Relaxed surfaces of InSbS3 (Pnma)

Miller indices refer to the conventional cell with roughly a = 14.6 Å, b = 3.8 Å, c = 9.3 Å. A slab's termination, or an adsorbate's site, needn't be the most stable one. Unless it was free, the lattice is the bulk crystal's, which may come from another functional.

A (100) slab (4 In, 12 S and 4 Sb atoms), relaxed in r2SCAN+rVV10:
20
Lattice="3.8246 0 0 0 9.2076 0 0 0 27.1884" pbc="T T F"
S 2.868 7.553 7.141
Sb 0.956 9.031 8.067
S 0.956 4.397 8.273
In 2.868 5.85 9.12
S 2.868 1.45 9.722
S 0.956 7.705 10.116
In 0.956 3.338 10.594
S 2.868 4.778 11.448
Sb 2.868 0.2 11.828
S 0.956 1.736 12.643
S 2.868 6.34 14.545
Sb 0.956 4.803 15.36
S 0.956 0.174 15.741
In 2.868 7.942 16.595
S 2.868 3.102 17.072
S 0.956 6.054 17.467
In 0.956 1.246 18.068
S 2.868 9.001 18.915
Sb 2.868 4.427 19.121
S 0.956 2.95 20.047
